Relaxed structures from a DFT study of S on O's site in SiO2 (P3221)

They can include metastable forms and reference structures, such as a clean host or a free molecule. Learned potentials proposed many of the starting structures, and made any amorphous part.

A periodic cell (O95SSi48, charge +2), relaxed in HSE06:
144
Lattice="-12.2981 4.2602 0 -2.4596 -12.7805 0 7.3788 4.2602 10.8321" pbc="T T T"
Si -6.051 -10.576 0.031
Si -10.954 -2.039 -0.001
Si -1.056 -2.033 0.122
Si -8.639 2.255 0.214
O -7.128 -6.179 0.531
O -2.146 -5.952 0.545
O -4.56 -1.637 0.55
O -12.014 -6.025 0.594
O -7.092 2.466 0.617
O -4.621 -10.283 0.698
O -9.526 -1.735 0.684
O -11.961 2.382 0.897
O -9.592 -6.934 1.021
O -4.621 -6.615 1.052
O -12.003 -2.55 1.116
O -4.637 1.718 1.147
O -2.152 -11.04 1.181
O -2.172 -2.509 1.176
O -6.998 -2.323 1.174
O -9.491 1.979 1.551
Si -10.997 -6.574 1.708
Si -6.087 -6.525 1.71
Si -1.163 -6.48 1.707
Si -3.605 -10.816 1.828
Si -8.468 -2.212 1.795
Si -3.639 -2.206 1.756
Si -6.086 1.992 1.791
Si -10.985 2.095 2.14
O -8.87 -3.694 2.29
O -4.251 -3.585 2.313
O -6.503 -7.917 2.414
O -1.749 -7.827 2.38
O -11.599 -7.855 2.462
O -6.637 0.631 2.45
O -1.66 0.596 2.491
O -10.793 -5.44 2.838
O -6.092 -5.375 2.848
O -1.045 -5.349 2.851
O 0.924 -3.555 2.871
O -5.973 3.135 2.921
O -3.51 -9.704 2.997
O -8.465 -1.175 3.037
O -3.577 -1.127 2.951
O 1.257 -0.939 3.21
Si -9.824 -4.313 3.403
Si -2.691 -8.439 3.52
Si -5.159 -4.224 3.477
Si -7.469 -8.527 3.556
Si -7.516 -0.004 3.639
Si -2.62 -0.026 3.632
Si -0.202 -4.316 3.733
Si -9.929 4.367 3.741
O -10.789 -3.125 3.965
O -3.692 -7.345 4.127
O -8.408 -7.364 4.174
O -6.091 -3.112 4.168
O -8.455 1.103 4.333
O -3.52 1.128 4.299
O -1.194 -3.251 4.391
O -4.195 -4.834 4.631
O 1.724 1.364 4.581
O -8.982 -4.839 4.666
O -4.118 3.637 4.748
O -1.735 -8.941 4.757
O -1.703 -0.695 4.777
O -6.538 -0.611 4.77
O -8.919 3.659 4.757
O 0.53 -5.164 4.95
Si 1.413 -6.447 5.223
Si -8.579 -6.256 5.312
Si -3.761 -6.226 5.278
Si -6.068 -2.029 5.361
Si -8.469 2.275 5.437
Si -3.601 2.274 5.428
Si -1.194 -2.049 5.472
Si 1.201 2.531 5.51
O -2.26 -6.071 5.931
O -4.607 -1.91 6.01
O 0.298 -1.818 6.033
O -9.623 -1.897 6.123
O -7.016 2.505 6.074
O -2.144 2.546 6.078
O -7.266 -6.048 6.186
O -7.372 6.097 6.268
O 0.161 -9.523 6.37
O -4.742 -6.685 6.458
O -7.093 -2.514 6.512
O 2.798 -2.395 6.603
O -4.568 1.802 6.625
O -2.148 -2.503 6.685
O 0.29 2.03 6.712
S 0.347 -7.843 6.79
Si -1.539 -6.632 7.225
Si -6.142 -6.52 7.235
Si -8.488 -2.285 7.244
Si -3.645 -2.303 7.241
Si 1.322 -2.224 7.205
Si -6.031 2.023 7.254
Si -1.24 2.028 7.301
Si 3.78 2.13 7.302
O 2.956 0.836 7.676
O -1.671 0.566 7.802
O -4.109 -3.68 7.944
O 0.9 -3.625 7.87
O -6.537 0.637 7.894
O -4.084 4.852 7.889
O -2.363 -7.728 7.975
O -8.93 -3.661 7.951
O -0.786 -5.552 8.094
O 3.841 -5.359 8.315
O -3.654 -1.109 8.322
O 1.302 -1.068 8.333
O -6.024 -5.413 8.391
O -6.005 3.165 8.399
O -1.313 3.013 8.581
O 4.118 3.011 8.561
Si -0.05 -4.345 8.933
Si -2.616 -0.063 8.968
Si -7.521 0.022 9.009
Si 2.236 0.074 8.953
Si -5.093 -4.293 9.069
Si -5.021 4.254 9.063
Si 2.531 -8.539 9.178
Si -0.483 4.218 9.241
O -1.119 -3.33 9.563
O 3.829 -3.093 9.617
O 1.487 -7.471 9.747
O -6.041 -3.142 9.67
O -3.454 1.101 9.687
O 1.352 1.178 9.702
O -5.888 5.437 9.732
O -1.681 -0.8 10.049
O 3.322 -0.551 9.964
O 0.809 -4.991 10.117
O 0.784 3.695 10.083
O -1.399 5.214 10.087
O -4.215 -4.959 10.249
O -6.656 -0.642 10.193
O -4.104 3.597 10.202
O 5.936 3.67 10.33
Si -1.191 -2.179 10.706
Si 3.778 -1.916 10.715
Si -6.106 -2.014 10.821
Si 1.345 2.36 10.8

A periodic cell (O95SSi48, charge +1, net moment 1 μB), relaxed in HSE06:
144
Lattice="-12.2981 4.2602 0 -2.4596 -12.7805 0 7.3788 4.2602 10.8321" pbc="T T T"
Si -6.067 -10.541 0.004
Si -13.459 -6.272 -0.001
Si -8.56 -6.271 0.009
Si -3.613 -6.262 0.016
Si -10.988 -2.001 0.001
Si -1.121 -1.99 0.001
Si -8.594 2.249 0.084
O -12.001 -6.041 0.636
O -7.096 -6.034 0.626
O -4.59 -1.683 0.584
O -7.086 2.466 0.603
O -4.631 -10.284 0.676
O -2.163 -6.029 0.675
O -9.531 -1.767 0.651
O -11.973 2.498 0.665
O -2.156 -2.467 1.141
O -7.032 -2.422 1.139
O -4.637 1.727 1.13
O -2.165 -11.025 1.16
O -9.554 -6.787 1.171
O -4.629 -6.752 1.166
O -11.988 -2.48 1.173
O -9.524 1.887 1.343
Si -3.609 -10.784 1.823
Si -11.01 -6.525 1.806
Si -6.09 -6.514 1.791
Si -1.143 -6.518 1.82
Si -8.491 -2.254 1.782
Si -3.62 -2.216 1.762
Si -6.087 1.987 1.78
Si -11.023 2.064 1.888
O -6.593 -7.895 2.442
O -8.924 -3.695 2.371
O -4.184 -3.597 2.369
O -6.62 0.618 2.438
O -11.56 -7.865 2.5
O -1.636 -7.898 2.488
O 0.77 -3.593 2.511
O -1.665 0.621 2.474
O -10.911 -5.359 2.923
O -6.041 -5.373 2.929
O -3.551 -1.127 2.948
O -6.008 3.119 2.924
O -3.509 -9.667 2.986
O -1.072 -5.402 2.99
O -8.459 -1.171 2.987
O 1.268 -1.065 3.035
Si -9.896 -4.27 3.51
Si -5.102 -4.219 3.538
Si -7.541 -8.523 3.584
Si -2.595 -8.514 3.626
Si -0.186 -4.23 3.631
Si -7.529 -0.004 3.614
Si -2.62 0.003 3.617
Si -10.03 4.29 3.662
O -10.76 -3.002 4.063
O -8.482 -7.374 4.21
O -3.547 -7.367 4.236
O -6.023 -3.087 4.214
O -3.558 1.147 4.247
O -1.129 -3.13 4.308
O -8.478 1.119 4.269
O 1.363 1.174 4.341
O -4.155 -4.843 4.686
O -1.677 -9.097 4.831
O -9.071 -4.874 4.751
O 0.768 -4.849 4.81
O -6.585 -0.606 4.776
O -1.711 -0.626 4.793
O -9.083 3.625 4.782
O -4.165 3.641 4.759
Si 1.517 -6.178 5.228
Si -3.679 -6.217 5.348
Si -8.559 -6.272 5.381
Si -6.048 -1.99 5.394
Si -8.553 2.248 5.422
Si -3.644 2.263 5.408
Si -1.181 -1.99 5.454
Si 1.263 2.288 5.491
O -7.119 -6.024 6.047
O -2.215 -5.929 6.015
O -4.59 -1.782 6.035
O -9.437 -1.686 6.04
O 0.285 -1.753 6.075
O -7.105 2.502 6.07
O -2.195 2.505 6.07
O 2.71 2.545 6.162
O -4.653 -6.699 6.533
O -7.118 6.002 6.519
O -7.027 -2.505 6.576
O -2.155 -2.493 6.635
O 2.737 -2.521 6.576
O -4.645 1.763 6.566
S 0.423 -7.361 6.706
O 0.25 1.822 6.651
Si -6.107 -6.507 7.203
Si -3.631 -2.271 7.237
Si 1.293 -2.257 7.228
Si -8.461 -2.246 7.232
Si -6.089 2.016 7.224
Si 3.772 1.978 7.247
Si -1.47 -6.473 7.306
Si -1.237 1.976 7.253
O -9.053 -3.619 7.829
O -1.736 0.564 7.838
O -2.119 -7.79 7.895
O -4.145 -3.663 7.866
O 0.767 -3.646 7.865
O -6.595 0.637 7.881
O 3.25 0.594 7.865
O -4.12 4.881 7.853
O -6.043 -5.393 8.365
O -1.097 -5.385 8.39
O 3.862 -5.402 8.394
O -3.609 -1.162 8.408
O 1.377 -1.153 8.398
O -6.003 3.141 8.377
O 3.925 3.072 8.425
O -1.245 3.031 8.481
Si 2.378 -8.529 9.035
Si -5.09 -4.276 9.024
Si -0.145 -4.242 9.047
Si -7.512 0.012 9.046
Si -2.653 -0.027 9.031
Si 2.319 -0.015 9.036
Si -5.051 4.265 9.021
Si -0.371 4.208 9.124
O 1.42 -7.387 9.656
O -6.014 -3.13 9.671
O -1.106 -3.136 9.685
O 3.837 -3.126 9.693
O -3.557 1.13 9.684
O 1.398 1.143 9.666
O -5.969 5.42 9.668
O -1.296 5.268 9.886
O 0.779 3.647 10.098
O -4.161 -4.932 10.168
O 0.784 -4.91 10.173
O -6.585 -0.622 10.199
O -1.709 -0.643 10.184
O 3.257 -0.624 10.194
O -4.124 3.636 10.181
O 5.794 3.674 10.186
Si 1.334 2.298 10.787

A periodic cell (O95SSi48), relaxed in HSE06:
144
Lattice="-12.2981 4.2602 0 -2.4596 -12.7805 0 7.3788 4.2602 10.8321" pbc="T T T"
Si -6.065 -10.544 0.004
Si -13.455 -6.27 -0.001
Si -8.554 -6.27 0.015
Si -3.608 -6.27 0.023
Si -8.576 2.244 0.077
O -12.003 -6.023 0.645
O -7.094 -6.026 0.64
O -9.529 -1.787 0.646
O -4.586 -1.688 0.58
O -7.076 2.467 0.618
O -4.627 -10.252 0.667
O -2.166 -6.029 0.692
O -11.969 2.466 0.655
O -2.155 -2.47 1.136
O -7.026 -2.443 1.092
O -2.166 -11.013 1.159
O -9.557 -6.774 1.175
O -4.629 -6.769 1.164
O -11.995 -2.483 1.154
O -4.618 1.761 1.165
O -9.513 1.875 1.331
Si -3.613 -10.761 1.814
Si -11.008 -6.498 1.819
Si -6.085 -6.516 1.795
Si -1.136 -6.519 1.831
Si -8.473 -2.274 1.763
Si -3.617 -2.215 1.758
Si -6.077 2.001 1.797
Si -11.013 2.038 1.876
O -6.59 -7.897 2.444
O -8.886 -3.718 2.356
O -4.181 -3.589 2.382
O -1.627 -7.903 2.489
O -11.562 -7.841 2.511
O 0.793 -3.614 2.513
O -6.59 0.627 2.458
O -1.667 0.638 2.46
O -6.023 -5.377 2.934
O -10.901 -5.328 2.925
O -8.414 -1.176 2.947
O -3.545 -1.117 2.937
O -6.02 3.137 2.941
O -3.525 -9.644 2.973
O -1.054 -5.402 2.994
O 1.279 -1.077 3.008
Si -9.889 -4.226 3.512
Si -7.538 -8.513 3.592
Si -2.587 -8.516 3.632
Si -5.092 -4.222 3.553
Si -7.515 -0.016 3.611
Si -2.61 0.008 3.606
Si -0.15 -4.25 3.654
Si -10.035 4.281 3.653
O -10.701 -2.928 4.009
O -8.463 -7.352 4.214
O -3.523 -7.361 4.248
O -6.023 -3.099 4.23
O -3.545 1.151 4.246
O -1.102 -3.125 4.292
O -8.471 1.104 4.261
O 1.326 1.132 4.334
O -4.144 -4.845 4.694
O -1.687 -9.15 4.81
O -9.069 -4.856 4.751
O 0.786 -4.848 4.834
O -6.575 -0.615 4.779
O -1.699 -0.627 4.775
O -9.083 3.607 4.765
O -4.161 3.642 4.762
Si 1.473 -6.222 5.297
Si -8.546 -6.244 5.381
Si -3.64 -6.211 5.368
Si -6.048 -1.998 5.409
Si -1.166 -1.992 5.439
Si -8.557 2.231 5.413
Si -3.635 2.264 5.407
Si 1.269 2.257 5.483
O -7.102 -5.997 6.044
O -2.201 -5.898 6.027
O -4.579 -1.783 6.028
O -9.38 -1.702 5.968
O 0.292 -1.741 6.073
O 2.73 2.433 6.126
O -7.108 2.491 6.063
O -2.192 2.507 6.077
O -4.648 -6.706 6.525
O -7.082 6.005 6.526
O -7.004 -2.496 6.611
O -2.146 -2.488 6.62
O 2.735 -2.532 6.569
O -4.645 1.754 6.553
S 0.437 -7.348 6.708
O 0.256 1.806 6.653
Si -6.094 -6.5 7.195
Si -3.619 -2.275 7.228
Si 1.291 -2.265 7.227
Si -8.479 -2.241 7.205
Si -6.089 2.005 7.213
Si 3.793 1.958 7.239
Si -1.359 -6.482 7.265
Si -1.223 1.985 7.257
O -9.023 -3.615 7.845
O -1.73 0.573 7.841
O -4.129 4.889 7.837
O -2.109 -7.762 7.875
O -4.141 -3.659 7.864
O 0.747 -3.637 7.867
O -6.593 0.629 7.872
O 3.316 0.562 7.88
O -6.022 -5.401 8.371
O 3.84 -5.388 8.371
O -1.185 -5.348 8.389
O -3.593 -1.166 8.4
O 1.399 -1.152 8.389
O -5.992 3.127 8.365
O 3.93 3.056 8.413
O -1.223 3.043 8.477
Si 2.374 -8.533 9.017
Si -5.073 -4.28 9.026
Si -0.178 -4.267 9.027
Si -7.521 0.003 9.029
Si -2.643 -0.03 9.028
Si 2.347 -0.02 9.028
Si -5.043 4.256 9.008
Si -0.336 4.236 9.092
O 1.429 1.156 9.628
O 1.431 -7.444 9.73
O -5.996 -3.141 9.686
O -1.095 -3.134 9.7
O 3.852 -3.12 9.689
O -3.559 1.119 9.678
O -5.975 5.385 9.673
O -1.276 5.265 9.885
O 0.77 -4.937 10.143
O 0.8 3.657 10.081
O -4.144 -4.931 10.174
O -6.589 -0.634 10.178
O -1.699 -0.642 10.183
O 3.251 -0.63 10.214
O -4.105 3.627 10.159
O 5.812 3.645 10.151
Si -3.605 2.251 10.825
Si 1.347 2.302 10.758
Si 6.26 2.255 10.82
